Relaxed point defects in Cu2ZnGeS4 (I-42m)

Each is one defect in a periodic cell, named by the atoms that it adds and removes. Nearby atoms may have rearranged, and its site needn't be the most stable one. Unless it was free, the lattice is the bulk crystal's, which may come from another functional.

Co in place of one Cu atom (CoCu11Ge6S24Zn6, charge +2, atomic moments summing to 3.7 μB), relaxed in r2SCAN:
48
Lattice="2.6401 -7.9202 -5.3136 2.6401 7.9202 -5.3136 7.9202 -2.6401 5.3136" pbc="T T T"
Cu 5.277 -2.646 -7.959
Co 5.279 2.642 -7.965
S 6.561 -3.992 -6.657
S 3.981 -1.305 -6.668
S 9.279 -1.284 -6.679
S 6.555 1.261 -6.669
S 3.989 4.001 -6.674
Ge 5.307 -5.32 -5.328
Zn 7.94 -2.64 -5.318
Ge 5.244 -0.026 -5.3
Zn 2.664 7.891 -5.316
S 6.577 -6.561 -3.958
S 4.009 -4.006 -3.97
S 9.3 -4.005 -3.974
S 6.553 -1.28 -3.973
S 11.835 -1.27 -3.963
S 3.993 1.279 -3.965
S 9.276 1.276 -3.971
S 6.57 3.999 -3.957
S 4.018 6.539 -3.963
Cu 5.28 -7.914 -2.658
Cu 7.929 -5.264 -2.651
Cu 5.266 -2.636 -2.651
Cu 10.562 -2.646 -2.653
Cu 10.547 2.629 -2.656
Cu 2.634 0 -2.637
Cu 7.906 -0.003 -2.647
Cu 5.274 2.639 -2.641
S 9.204 -6.632 -1.357
S 6.638 -3.917 -1.368
S 9.193 -1.361 -1.365
S 3.927 -1.347 -1.352
S 1.346 1.356 -1.357
S 6.634 1.358 -1.355
S 9.211 3.926 -1.351
Ge 7.891 -7.907 -0.026
Zn 5.297 -5.263 0.005
Zn 10.52 -5.257 0.007
Ge 2.671 -2.64 0.016
Ge 7.916 -2.639 0.003
Zn 5.303 -0.005 0.007
Zn 10.535 -0.022 0.003
Ge 7.937 2.638 -0.013
S 6.649 -1.365 1.35
S 9.203 1.359 1.344
S 9.188 -3.903 1.361
Cu 5.29 -2.64 2.665
Cu 7.914 0.003 2.667

Co in place of one Cu atom (CoCu11Ge6S24Zn6, charge +4, atomic moments summing to 1.9 μB), relaxed in r2SCAN:
48
Lattice="2.6401 -7.9202 -5.3136 2.6401 7.9202 -5.3136 7.9202 -2.6401 5.3136" pbc="T T T"
Cu 5.275 -2.646 -7.955
Cu 7.917 -0.011 -7.978
Co 5.283 2.64 -7.965
S 6.553 -3.999 -6.661
S 3.981 -1.298 -6.668
S 9.275 -1.285 -6.672
S 6.559 1.259 -6.674
S 3.993 4.009 -6.682
Ge 5.3 -5.323 -5.311
Zn 7.933 -2.639 -5.314
Ge 5.262 -0.019 -5.3
Ge 10.538 0.006 -5.324
S 6.575 -6.578 -3.956
S 4.005 -4.008 -3.973
S 9.289 -4.001 -3.966
S 6.554 -1.28 -3.973
S 11.84 -1.275 -3.96
S 4 1.283 -3.963
S 9.275 1.287 -3.976
S 6.564 4.012 -3.954
S 4.006 6.542 -3.965
Cu 10.545 2.64 -2.664
Cu 7.913 -5.273 -2.647
Cu 5.268 -2.638 -2.648
Cu 10.556 -2.646 -2.645
Cu 2.639 0.002 -2.639
Cu 7.915 -0.003 -2.649
Cu 5.281 2.645 -2.644
S 9.196 -6.633 -1.361
S 6.633 -3.918 -1.361
S 9.203 -1.353 -1.362
S 3.932 -1.35 -1.35
S 1.344 1.355 -1.363
S 6.641 1.354 -1.364
S 9.211 3.925 -1.347
Zn 5.287 -5.267 0.004
Zn 10.528 -5.266 0.004
Ge 2.654 -2.638 0.005
Ge 7.931 -2.65 -0.002
Zn 0.02 -0.023 -0.001
Zn 5.305 -0.006 0.004
Zn 10.554 -0.007 -0.001
Ge 7.922 2.652 -0.004
S 6.654 -1.378 1.347
S 9.203 1.365 1.342
S 9.199 -3.913 1.36
Cu 5.289 -2.636 2.667
Cu 7.908 0.003 2.655

Co in place of one Cu atom (CoCu11Ge6S24Zn6, atomic moments summing to 1.9 μB), loosely relaxed in r2SCAN:
48
Lattice="2.6401 -7.9202 -5.3136 2.6401 7.9202 -5.3136 7.9202 -2.6401 5.3136" pbc="T T T"
Zn 5.278 0.017 -10.581
Cu 5.282 -2.628 -7.966
Cu 7.905 0.019 -7.944
S 6.571 -3.994 -6.677
S 3.982 -1.289 -6.671
S 9.282 -1.275 -6.661
S 6.496 1.303 -6.702
S 3.985 3.926 -6.678
Ge 5.306 -5.311 -5.354
Zn 7.93 -2.644 -5.317
Ge 5.275 -0.024 -5.307
Ge 10.562 0 -5.296
Zn 2.63 2.604 -5.287
Zn 7.899 2.628 -5.334
Ge 5.265 5.249 -5.327
S 6.563 -6.565 -3.966
S 4.061 -3.952 -4.038
S 9.294 -4.003 -3.97
S 6.574 -1.29 -3.958
S 9.264 1.283 -3.97
S 6.562 4 -3.964
S 4.02 6.546 -3.962
S 11.861 -1.237 -3.893
S 4.006 1.258 -3.946
Cu 7.92 -5.271 -2.667
Co 2.732 -5.174 -2.701
Cu 10.554 -2.629 -2.663
Cu 5.282 2.637 -2.662
Cu 5.279 -2.632 -2.645
Cu 2.632 -0.014 -2.649
Cu 7.924 -0.006 -2.649
Cu 10.554 2.612 -2.626
Cu 7.922 5.279 -2.643
S 9.186 -6.645 -1.359
S 6.629 -3.934 -1.354
S 1.341 1.344 -1.356
S 6.638 1.356 -1.353
S 3.911 -1.367 -1.342
S 9.191 -1.373 -1.338
S 9.212 3.932 -1.327
Zn 10.526 -5.264 -0.032
Ge 7.91 -2.658 0.002
Zn 5.287 -0.01 -0.005
Ge 7.926 2.631 -0.001
S 6.642 -1.37 1.349
S 9.183 -3.93 1.362
S 9.201 1.363 1.357
Cu 7.913 -0.001 2.655

Co in place of one Cu atom (CoCu11Ge6S24Zn6, charge -1, atomic moments summing to 1.2 μB), loosely relaxed in r2SCAN:
48
Lattice="2.6401 -7.9202 -5.3136 2.6401 7.9202 -5.3136 7.9202 -2.6401 5.3136" pbc="T T T"
Cu 5.268 -2.628 -7.972
S 6.54 -3.994 -6.669
S 3.947 -1.308 -6.702
S 9.221 -1.29 -6.697
S 6.643 1.4 -6.689
S 4.033 3.946 -6.738
Ge 5.257 -5.271 -5.326
Zn 7.908 -2.654 -5.312
Zn 13.164 -2.628 -5.276
Ge 5.338 -0.031 -5.292
Ge 10.531 -0.017 -5.338
Zn 2.686 2.634 -5.313
Ge 5.259 5.265 -5.328
S 6.565 -6.542 -3.99
S 3.965 -3.994 -3.971
S 9.287 -4.01 -3.987
S 9.288 1.271 -3.952
S 3.983 6.569 -3.966
S 6.63 -1.401 -3.869
S 11.83 -1.238 -3.93
S 3.972 1.302 -3.94
S 6.555 4.016 -3.947
Cu 5.255 -7.879 -2.667
Co 2.703 -5.357 -2.688
Cu 7.92 -5.268 -2.66
Cu 10.542 -2.628 -2.664
Cu 5.268 2.645 -2.658
Cu 5.262 -2.693 -2.619
Cu 2.636 0.004 -2.645
Cu 7.933 -0.014 -2.645
Cu 10.568 2.632 -2.633
S 9.184 -6.642 -1.361
S 3.919 -1.363 -1.353
S 6.638 1.355 -1.371
S 6.655 -3.933 -1.319
S 9.22 -1.354 -1.329
S 1.329 1.345 -1.342
S 9.201 3.93 -1.348
Zn 5.3 -5.253 0.048
Zn 10.553 -5.274 -0.032
Ge 7.94 -2.635 0.005
Zn 5.276 0.001 -0.022
Ge 7.922 2.623 -0.005
S 6.644 -1.356 1.343
S 9.214 1.349 1.328
S 9.199 -3.922 1.359
Cu 5.274 -2.622 2.665
Cu 7.923 0.011 2.655

Co in place of one Cu atom (CoCu11Ge6S24Zn6, charge +1, atomic moments summing to 2.8 μB), loosely relaxed in r2SCAN:
48
Lattice="2.6401 -7.9202 -5.3136 2.6401 7.9202 -5.3136 7.9202 -2.6401 5.3136" pbc="T T T"
Cu 5.281 -2.64 -7.966
Co 5.277 2.641 -7.965
S 3.984 -1.305 -6.666
S 9.277 -1.285 -6.668
S 6.554 1.262 -6.665
S 3.985 3.993 -6.664
S 6.55 -3.997 -6.649
Ge 5.304 -5.326 -5.331
Zn 7.929 -2.651 -5.313
Ge 5.238 -0.034 -5.292
S 6.58 -6.561 -3.956
S 4.007 -4.007 -3.967
S 9.31 -3.997 -3.973
S 6.559 -1.277 -3.968
S 11.834 -1.273 -3.963
S 4 1.283 -3.958
S 9.268 1.271 -3.966
S 6.565 3.994 -3.953
S 4.015 6.534 -3.964
Cu 5.281 -7.914 -2.658
Cu 7.932 -5.251 -2.672
Cu 5.265 -2.634 -2.663
Cu 10.57 -2.639 -2.658
Cu 2.637 0.004 -2.652
Cu 10.55 2.626 -2.655
Cu 7.912 -0.003 -2.649
Cu 5.273 2.646 -2.644
S 9.2 -6.631 -1.362
S 6.635 -3.919 -1.362
S 9.186 -1.372 -1.36
S 1.345 1.356 -1.356
S 6.636 1.362 -1.355
S 3.925 -1.345 -1.349
S 9.212 3.925 -1.348
Ge 7.899 -7.891 -0.03
Zn 5.301 -5.257 0.007
Zn 10.518 -5.259 -0.001
Ge 2.683 -2.632 0.011
Ge 7.911 -2.645 -0.001
Zn 0.031 -0.026 -0.005
Zn 5.306 -0.004 0.003
Zn 10.521 -0.04 0.012
Ge 7.93 2.63 -0.01
S 9.209 1.365 1.347
S 9.187 -3.905 1.362
S 6.651 -1.365 1.353
Cu 5.29 -2.638 2.666
Cu 7.919 0.011 2.651

Fe in place of one Cu atom (Cu11FeGe6S24Zn6, charge +1, atomic moments summing to 3.7 μB), loosely relaxed in r2SCAN:
48
Lattice="2.6401 -7.9202 -5.3136 2.6401 7.9202 -5.3136 7.9202 -2.6401 5.3136" pbc="T T T"
Cu 5.281 -2.639 -7.967
Fe 5.276 2.642 -7.965
S 6.561 -3.993 -6.663
S 3.989 -1.296 -6.674
S 9.263 -1.281 -6.682
S 6.566 1.268 -6.621
S 3.977 4 -6.624
Ge 5.317 -5.323 -5.349
Zn 7.929 -2.647 -5.316
Ge 5.241 -0.043 -5.281
S 6.581 -6.555 -3.96
S 4.014 -4.003 -4.003
S 9.311 -3.99 -3.977
S 6.557 -1.291 -3.957
S 11.827 -1.279 -3.999
S 9.273 1.265 -3.958
S 4.009 6.55 -3.955
S 4.002 1.273 -3.948
S 6.558 4.005 -3.94
Cu 5.275 -7.894 -2.663
Cu 7.934 -5.246 -2.676
Cu 5.261 -2.644 -2.656
Cu 10.57 -2.634 -2.657
Cu 2.633 -0.005 -2.653
Cu 10.558 2.62 -2.658
Cu 7.911 -0.007 -2.648
Cu 5.276 2.64 -2.645
S 9.193 -6.633 -1.371
S 6.632 -3.928 -1.358
S 9.19 -1.371 -1.354
S 1.348 1.355 -1.362
S 6.637 1.359 -1.353
S 9.211 3.917 -1.357
S 3.926 -1.348 -1.348
Ge 7.886 -7.892 -0.044
Zn 10.523 -5.261 -0.028
Zn 5.307 -5.245 0.039
Ge 2.679 -2.618 0.025
Ge 7.911 -2.649 -0.002
Zn 0.031 -0.033 -0.023
Zn 5.306 -0.006 0.005
Zn 10.515 -0.046 0.034
Ge 7.93 2.63 -0.01
S 9.195 -3.917 1.353
S 6.652 -1.369 1.352
S 9.203 1.367 1.355
Cu 5.289 -2.634 2.669
Cu 7.915 0.004 2.651

Fe in place of one Cu atom (Cu11FeGe6S24Zn6, charge +3, atomic moments summing to 2 μB), loosely relaxed in r2SCAN:
48
Lattice="2.6401 -7.9202 -5.3136 2.6401 7.9202 -5.3136 7.9202 -2.6401 5.3136" pbc="T T T"
Cu 5.286 -2.642 -7.953
Fe 5.276 2.643 -7.963
S 6.574 -3.99 -6.673
S 3.988 -1.296 -6.68
S 9.264 -1.287 -6.688
S 6.575 1.266 -6.633
S 3.97 4.006 -6.637
Ge 5.312 -5.316 -5.338
Zn 7.94 -2.64 -5.313
Ge 5.26 -0.031 -5.291
S 6.571 -6.556 -3.965
S 4.015 -4.001 -4.006
S 9.311 -4 -3.977
S 6.554 -1.294 -3.962
S 11.824 -1.276 -3.999
S 4.005 1.266 -3.955
S 9.28 1.273 -3.966
S 4.016 6.552 -3.956
S 6.558 4.013 -3.948
Cu 5.279 -7.906 -2.66
Cu 7.929 -5.261 -2.657
Cu 10.548 2.627 -2.657
Cu 5.258 -2.645 -2.638
Cu 10.561 -2.637 -2.644
Cu 2.624 -0.008 -2.644
Cu 7.908 -0.005 -2.644
Cu 5.281 2.637 -2.642
Cu 7.926 5.284 -2.643
S 9.2 -6.636 -1.373
S 6.631 -3.932 -1.363
S 9.196 -1.356 -1.36
S 3.923 -1.344 -1.353
S 1.345 1.35 -1.362
S 6.638 1.359 -1.359
S 9.217 3.93 -1.36
Ge 7.879 -7.908 -0.038
Zn 5.298 -5.253 0.036
Zn 10.527 -5.262 -0.021
Ge 2.659 -2.629 0.02
Ge 7.917 -2.648 0.002
Zn 0.024 -0.032 -0.008
Zn 5.299 -0.003 0.007
Zn 10.532 -0.033 0.035
Ge 7.942 2.643 -0.012
S 9.189 -3.922 1.348
S 6.647 -1.372 1.344
S 9.201 1.372 1.353
Cu 7.914 -0.004 2.659

Fe in place of one Cu atom (Cu11FeGe6S24Zn6, charge -1, atomic moments summing to 2.1 μB), relaxed in r2SCAN:
48
Lattice="2.6401 -7.9202 -5.3136 2.6401 7.9202 -5.3136 7.9202 -2.6401 5.3136" pbc="T T T"
Cu 5.267 -2.622 -7.95
S 3.939 3.913 -6.759
S 6.575 -3.989 -6.686
S 3.956 -1.304 -6.656
S 9.253 -1.284 -6.692
S 6.572 1.38 -6.721
Ge 5.301 -5.282 -5.339
Zn 7.928 -2.651 -5.32
Ge 5.323 -0.018 -5.296
Ge 10.532 -0.007 -5.334
Zn 2.66 2.615 -5.313
Zn 7.9 2.665 -5.306
Ge 5.236 5.278 -5.3
S 6.585 -6.549 -3.977
S 4.01 -3.991 -3.967
S 9.295 -4.013 -3.987
S 11.817 -1.307 -3.978
S 9.249 1.27 -3.988
S 6.607 -1.363 -3.917
S 3.983 1.285 -3.948
S 6.595 3.991 -3.936
S 3.96 6.632 -3.896
Fe 2.623 -5.284 -2.722
Cu 7.936 -5.27 -2.663
Cu 7.925 -0.021 -2.653
Cu 5.286 2.634 -2.672
Cu 10.521 2.624 -2.663
Cu 5.282 -7.861 -2.635
Cu 5.282 -2.67 -2.611
Cu 10.542 -2.653 -2.645
Cu 2.643 -0.002 -2.636
S 3.951 -1.34 -1.356
S 1.345 1.356 -1.353
S 6.651 1.355 -1.36
S 9.2 -6.637 -1.346
S 6.655 -3.94 -1.332
S 9.199 -1.375 -1.335
S 9.21 3.925 -1.339
Zn 10.543 -5.263 0.01
Ge 7.922 -2.648 0.014
Zn 0.023 -0.009 0.014
Zn 5.291 -0.002 -0.015
Ge 7.939 2.621 -0.005
S 9.223 1.357 1.344
S 9.187 -3.915 1.378
S 6.65 -1.356 1.354
Cu 5.289 -2.632 2.672
Cu 7.926 0.016 2.656

Fe in place of one Cu atom (Cu11FeGe6S24Zn6, charge -3, atomic moments summing to 2.1 μB), loosely relaxed in r2SCAN:
48
Lattice="2.6401 -7.9202 -5.3136 2.6401 7.9202 -5.3136 7.9202 -2.6401 5.3136" pbc="T T T"
Cu 5.255 -2.617 -7.955
Fe 5.168 2.714 -8.004
S 6.713 1.518 -6.917
S 6.647 -3.949 -6.787
S 3.911 -1.326 -6.696
S 9.252 -1.285 -6.7
S 3.87 3.941 -6.693
Zn 7.913 -2.682 -5.359
Zn 2.655 -7.892 -5.285
Ge 5.322 -5.209 -5.29
Ge 5.427 0.003 -5.27
Ge 10.523 -0.026 -5.332
Ge 5.237 5.301 -5.278
Zn 2.65 2.606 -5.233
S 6.706 -6.625 -3.989
S 9.287 -4.015 -4.014
S 9.22 1.257 -4.002
S 6.629 3.983 -3.956
S 3.846 -3.846 -3.921
S 11.81 -1.302 -3.949
S 3.884 1.314 -3.872
S 3.946 6.649 -3.898
S 6.717 -1.555 -3.815
Cu 5.329 -7.886 -2.697
Cu 7.956 -5.279 -2.671
Cu 10.527 -2.661 -2.66
Cu 7.955 -0.079 -2.665
Cu 5.316 2.605 -2.719
Cu 10.483 2.616 -2.689
Cu 5.252 -2.708 -2.568
Cu 2.595 -0.014 -2.584
Cu 7.933 5.284 -2.638
S 6.69 1.338 -1.411
S 9.182 -6.652 -1.329
S 6.691 -3.959 -1.314
S 9.234 -1.378 -1.287
S 3.948 -1.332 -1.344
S 1.299 1.35 -1.334
S 9.206 3.919 -1.323
Zn 5.332 -0.003 -0.05
Zn 5.256 -5.268 -0.043
Zn 10.521 -5.218 -0.029
Ge 7.932 -2.649 0.028
Ge 7.926 2.606 -0.002
S 6.637 -1.354 1.34
S 9.176 -3.937 1.385
S 9.197 1.351 1.355
Cu 7.907 0.009 2.672

Fe in place of one Cu atom (Cu11FeGe6S24Zn6, charge -2, atomic moments summing to 2.9 μB), loosely relaxed in r2SCAN:
48
Lattice="2.6401 -7.9202 -5.3136 2.6401 7.9202 -5.3136 7.9202 -2.6401 5.3136" pbc="T T T"
S 6.505 -1.164 -9.108
Cu 5.25 -2.621 -7.933
S 3.841 3.824 -6.871
S 6.588 -3.987 -6.705
S 9.261 -1.275 -6.702
S 6.575 1.414 -6.704
S 3.929 -1.315 -6.618
Ge 5.312 -5.273 -5.343
Zn 7.937 -2.644 -5.338
Ge 5.321 -0.004 -5.299
Ge 10.532 -0.003 -5.32
Ge 5.187 5.254 -5.241
S 6.594 -6.542 -3.974
S 4.012 -3.993 -3.957
S 9.308 -4.013 -4.002
S 11.813 -1.346 -4.006
S 3.977 1.299 -3.956
S 9.21 1.271 -4.02
S 6.618 -1.361 -3.937
S 6.702 3.928 -3.855
Fe 2.63 -5.318 -2.75
Cu 7.952 -5.267 -2.674
Cu 7.92 -0.016 -2.655
Cu 5.3 2.62 -2.672
Cu 10.484 2.619 -2.71
Cu 5.297 -7.831 -2.61
Cu 5.296 -2.66 -2.624
Cu 10.546 -2.664 -2.641
Cu 2.649 0.003 -2.634
S 3.996 -1.306 -1.386
S 1.35 1.363 -1.358
S 9.207 -6.631 -1.343
S 6.658 -3.947 -1.349
S 9.178 -1.395 -1.347
S 6.663 1.347 -1.334
S 9.245 3.916 -1.327
Zn 10.521 -5.269 0.048
Zn 5.256 -5.23 0.014
Ge 7.908 -2.656 0.007
Zn 0.035 -0.007 0.012
Zn 5.279 -0.012 -0.028
Zn 10.581 -0.041 -0.044
Ge 7.967 2.62 -0.009
S 9.24 1.347 1.342
S 9.169 -3.902 1.394
S 6.656 -1.354 1.353
Cu 5.327 -2.623 2.706
Cu 7.929 0.021 2.656

Fe in place of one Cu atom (Cu11FeGe6S24Zn6, atomic moments summing to 2.8 μB), relaxed in r2SCAN:
48
Lattice="2.6401 -7.9202 -5.3136 2.6401 7.9202 -5.3136 7.9202 -2.6401 5.3136" pbc="T T T"
Cu 5.278 -2.633 -7.964
Fe 5.279 2.641 -7.968
S 6.567 -3.991 -6.669
S 3.987 -1.296 -6.655
S 9.259 -1.292 -6.679
S 6.565 1.273 -6.672
S 3.974 3.998 -6.685
Ge 5.288 -5.286 -5.33
Zn 7.927 -2.649 -5.316
Ge 5.276 -0.017 -5.299
Ge 5.279 5.273 -5.308
S 6.569 -6.555 -3.969
S 4.009 -3.998 -3.951
S 9.296 -4.011 -3.972
S 6.571 -1.288 -3.956
S 11.829 -1.291 -3.955
S 4.002 1.28 -3.959
S 9.279 1.267 -3.973
S 6.569 3.996 -3.967
S 4.005 6.556 -3.96
Cu 5.281 -7.912 -2.665
Cu 7.922 -5.269 -2.661
Cu 5.281 2.645 -2.658
Cu 10.534 2.641 -2.658
Cu 10.554 -2.651 -2.649
Cu 5.279 -2.633 -2.649
Cu 2.644 -0.001 -2.649
Cu 7.923 -0.002 -2.649
S 6.638 -3.92 -1.354
S 1.352 1.354 -1.358
S 6.635 1.356 -1.356
S 9.202 -6.628 -1.35
S 3.921 -1.358 -1.343
S 9.196 -1.367 -1.344
S 9.199 3.931 -1.344
Ge 7.911 -7.928 -0.025
Zn 5.291 -5.281 -0.005
Zn 10.549 -5.275 0.012
Ge 7.916 -2.646 0.004
Zn 0.016 -0.005 0.002
Zn 5.289 -0.004 -0.001
Zn 10.558 -0.013 -0.001
Ge 7.928 2.628 -0.008
S 9.207 1.361 1.348
S 9.191 -3.912 1.362
S 6.647 -1.362 1.352
Cu 5.28 -2.636 2.659
Cu 7.917 0.008 2.659

Fe in place of one Cu atom (Cu11FeGe6S24Zn6, charge +2, atomic moments summing to 4.6 μB), relaxed in r2SCAN:
48
Lattice="2.6401 -7.9202 -5.3136 2.6401 7.9202 -5.3136 7.9202 -2.6401 5.3136" pbc="T T T"
Cu 5.281 -2.648 -7.958
S 6.571 -3.995 -6.67
S 3.991 -1.294 -6.677
S 9.259 -1.279 -6.689
S 6.567 1.274 -6.629
S 3.98 3.999 -6.633
Ge 5.32 -5.316 -5.339
Zn 7.938 -2.643 -5.317
Ge 5.253 -0.032 -5.293
S 6.582 -6.555 -3.96
S 4.011 -3.998 -4
S 9.305 -4 -3.975
S 6.552 -1.296 -3.965
S 11.831 -1.28 -3.999
S 3.999 1.266 -3.954
S 9.28 1.269 -3.966
S 4.007 6.559 -3.956
S 6.56 4.013 -3.943
Cu 5.272 -7.89 -2.668
Fe 2.637 -5.275 -2.664
Cu 7.931 -5.254 -2.657
Cu 10.561 -2.638 -2.651
Cu 10.56 2.615 -2.664
Cu 5.258 -2.64 -2.643
Cu 2.63 -0.01 -2.644
Cu 7.901 -0.007 -2.649
Cu 5.286 2.629 -2.645
S 9.193 -6.633 -1.366
S 6.632 -3.922 -1.36
S 9.194 -1.36 -1.36
S 1.354 1.356 -1.361
S 9.214 3.917 -1.366
S 3.921 -1.35 -1.346
S 6.638 1.355 -1.348
Ge 7.879 -7.909 -0.04
Zn 10.522 -5.255 -0.026
Zn 5.301 -5.246 0.04
Ge 2.66 -2.625 0.031
Ge 7.915 -2.643 0.001
Zn 0.026 -0.038 -0.029
Zn 5.305 -0.01 0.009
Zn 10.523 -0.036 0.031
Ge 7.942 2.64 -0.011
S 9.194 -3.916 1.35
S 6.652 -1.368 1.353
S 9.198 1.362 1.357
Cu 5.289 -2.633 2.67
Cu 7.913 -0.001 2.668

Ta in place of one Cu atom (Cu11Ge6S24TaZn6, charge +4), loosely relaxed in r2SCAN:
48
Lattice="2.6401 -7.9202 -5.3136 2.6401 7.9202 -5.3136 7.9202 -2.6401 5.3136" pbc="T T T"
Cu 5.316 -2.67 -7.955
Ta 5.245 2.626 -7.972
S 6.596 -4.008 -6.673
S 3.999 -1.338 -6.678
S 9.23 -1.267 -6.72
S 6.541 1.266 -6.598
S 3.985 4.005 -6.627
Ge 5.392 -5.384 -5.409
Zn 7.946 -2.656 -5.311
Ge 5.165 -0.122 -5.204
S 6.61 -6.543 -3.95
S 3.985 -4.011 -3.966
S 9.35 -3.969 -3.985
S 11.811 -1.279 -4.031
S 9.22 1.242 -3.957
S 6.543 -1.341 -3.939
S 3.998 1.269 -3.918
S 6.566 4.018 -3.91
S 3.99 6.574 -3.943
Cu 5.252 -7.837 -2.698
Cu 7.976 -5.232 -2.693
Cu 2.605 -0.007 -2.657
Cu 10.539 2.572 -2.703
Cu 5.231 -2.63 -2.601
Cu 10.596 -2.638 -2.633
Cu 7.866 -0.039 -2.634
Cu 5.332 2.622 -2.643
S 9.203 -6.635 -1.401
S 6.65 -3.928 -1.378
S 9.193 -1.371 -1.365
S 1.345 1.38 -1.388
S 9.228 3.899 -1.381
S 3.911 -1.308 -1.334
S 6.65 1.352 -1.333
Ge 7.799 -7.824 -0.129
Zn 10.42 -5.193 -0.07
Zn 0.099 -0.089 -0.118
Ge 7.9 -2.638 -0.009
Zn 5.341 -0.006 0.023
Ge 7.957 2.626 -0.008
Zn 5.37 -5.152 0.089
Ge 2.74 -2.543 0.101
Zn 10.451 -0.111 0.097
S 9.168 -3.909 1.362
S 6.657 -1.369 1.356
S 9.232 1.374 1.362
Cu 7.918 0.022 2.618
Cu 5.314 -2.622 2.687

Ta in place of one Cu atom (Cu11Ge6S24TaZn6, charge +2), loosely relaxed in r2SCAN:
48
Lattice="2.6401 -7.9202 -5.3136 2.6401 7.9202 -5.3136 7.9202 -2.6401 5.3136" pbc="T T T"
Cu 5.285 -2.618 -7.964
Ta 5.256 2.658 -7.971
S 6.587 -3.973 -6.712
S 3.98 -1.301 -6.675
S 9.189 -1.244 -6.733
S 6.558 1.302 -6.591
S 3.937 3.998 -6.603
Ge 5.359 -5.312 -5.407
Zn 7.913 -2.635 -5.331
Ge 5.222 -0.101 -5.221
S 6.601 -6.519 -3.98
S 3.965 -3.976 -4.036
S 9.34 -3.94 -4.002
S 11.844 -1.284 -4.048
S 9.224 1.244 -3.964
S 6.531 -1.363 -3.905
S 4.004 1.273 -3.923
S 6.557 4.034 -3.93
S 3.987 6.603 -3.938
Cu 5.241 -7.801 -2.706
Cu 7.95 -5.189 -2.72
Cu 10.602 -2.605 -2.654
Cu 2.616 -0.018 -2.676
Cu 5.3 2.641 -2.656
Cu 10.539 2.582 -2.7
Cu 5.196 -2.69 -2.603
Cu 7.882 -0.042 -2.643
S 9.163 -6.622 -1.421
S 6.636 -3.934 -1.357
S 9.198 -1.364 -1.351
S 1.359 1.38 -1.405
S 6.646 1.367 -1.356
S 9.216 3.922 -1.396
S 3.912 -1.322 -1.344
Ge 7.821 -7.862 -0.111
Zn 10.434 -5.218 -0.098
Zn 0.087 -0.061 -0.115
Ge 7.902 -2.635 -0.007
Zn 5.312 0.014 -0.004
Ge 7.94 2.646 -0.025
Zn 5.34 -5.177 0.09
Ge 2.684 -2.555 0.07
Zn 10.465 -0.087 0.109
S 9.171 -3.923 1.35
S 6.643 -1.357 1.344
S 9.206 1.4 1.362
Cu 7.908 0.023 2.624
Cu 5.274 -2.598 2.683

Ta in place of one Cu atom (Cu11Ge6S24TaZn6), loosely relaxed in r2SCAN:
48
Lattice="2.6401 -7.9202 -5.3136 2.6401 7.9202 -5.3136 7.9202 -2.6401 5.3136" pbc="T T T"
Cu 5.26 -2.627 -7.889
S 6.669 1.556 -6.953
S 6.645 -3.973 -6.73
S 9.12 -1.285 -6.719
S 3.979 -1.289 -6.618
S 3.879 4.004 -6.55
Ge 5.315 -5.226 -5.352
Zn 7.873 -2.675 -5.26
Ge 5.478 -0.055 -5.233
Zn 2.608 2.522 -5.14
S 11.775 -1.292 -4.065
S 6.647 -6.549 -4.017
S 9.347 -3.969 -3.974
S 9.19 1.235 -3.991
S 3.896 -3.759 -3.933
S 4.005 1.221 -3.897
S 6.556 4.007 -3.936
S 3.941 6.584 -3.912
S 6.596 -1.5 -3.755
Cu 5.297 -7.861 -2.786
Ta 2.551 -5.15 -2.758
Cu 7.956 -5.241 -2.712
Cu 10.492 2.549 -2.676
Cu 5.31 2.588 -2.67
Cu 10.609 -2.629 -2.61
Cu 7.933 -0.086 -2.622
Cu 2.618 -0.017 -2.62
Cu 7.881 5.318 -2.62
Cu 5.25 -2.692 -2.43
S 9.168 -6.627 -1.365
S 6.686 1.345 -1.362
S 1.324 1.355 -1.377
S 9.184 3.914 -1.376
S 6.688 -3.974 -1.304
S 9.224 -1.382 -1.279
S 3.899 -1.321 -1.313
Ge 7.783 -7.895 -0.131
Zn 10.435 -5.153 -0.072
Zn 0.076 -0.065 -0.103
Zn 5.273 -5.212 0.021
Ge 7.906 -2.639 0.046
Zn 5.325 0.015 -0.02
Ge 7.94 2.618 0.013
Ge 2.655 -2.563 0.092
S 9.144 -3.926 1.405
S 6.615 -1.355 1.361
S 9.206 1.372 1.391
Cu 7.895 0.015 2.66

Ta in place of one Cu atom (Cu11Ge6S24TaZn6, charge -2), loosely relaxed in r2SCAN:
48
Lattice="2.6401 -7.9202 -5.3136 2.6401 7.9202 -5.3136 7.9202 -2.6401 5.3136" pbc="T T T"
Ta 4.807 2.639 -8.333
Cu 5.352 -2.628 -7.916
S 6.536 1.645 -7.161
S 6.795 -3.925 -6.761
S 3.82 3.925 -6.595
S 4.148 -1.3 -6.532
S 9.439 -1.067 -6.512
Zn 8.057 -2.533 -5.369
Ge 5.336 -5.075 -5.311
Ge 5.311 5.303 -5.256
Ge 5.603 0.051 -5.196
Zn 2.586 2.492 -5.134
S 6.602 -6.591 -4.061
S 9.324 -3.994 -4.01
S 11.904 -1.923 -4.004
S 8.96 1.338 -4.046
S 6.595 4.019 -3.955
S 3.577 -3.733 -3.895
S 3.982 1.218 -3.874
S 4.068 6.574 -3.914
S 6.611 -1.581 -3.817
Cu 7.819 -5.184 -2.834
Cu 7.886 -0.126 -2.655
Cu 10.433 2.485 -2.734
Cu 5.357 2.565 -2.698
Cu 5.38 -7.879 -2.621
Cu 5.131 -2.705 -2.576
Cu 2.544 -0.031 -2.647
Cu 7.88 5.38 -2.564
Cu 10.556 -2.811 -2.448
S 9.165 -6.436 -1.525
S 6.602 -3.941 -1.371
S 6.693 1.313 -1.352
S 1.335 1.415 -1.382
S 9.199 3.888 -1.416
S 9.207 -1.411 -1.299
S 3.87 -1.322 -1.346
Zn 10.434 -5.085 -0.181
Zn 0.222 -0.144 -0.173
Zn 5.139 -5.228 -0.133
Ge 7.834 -2.648 0.014
Zn 5.294 0.007 -0.021
Ge 7.957 2.623 -0.004
Ge 8.183 -7.52 0.254
S 9.082 -3.932 1.358
S 6.61 -1.333 1.353
S 9.236 1.392 1.388
Cu 7.878 0.057 2.674
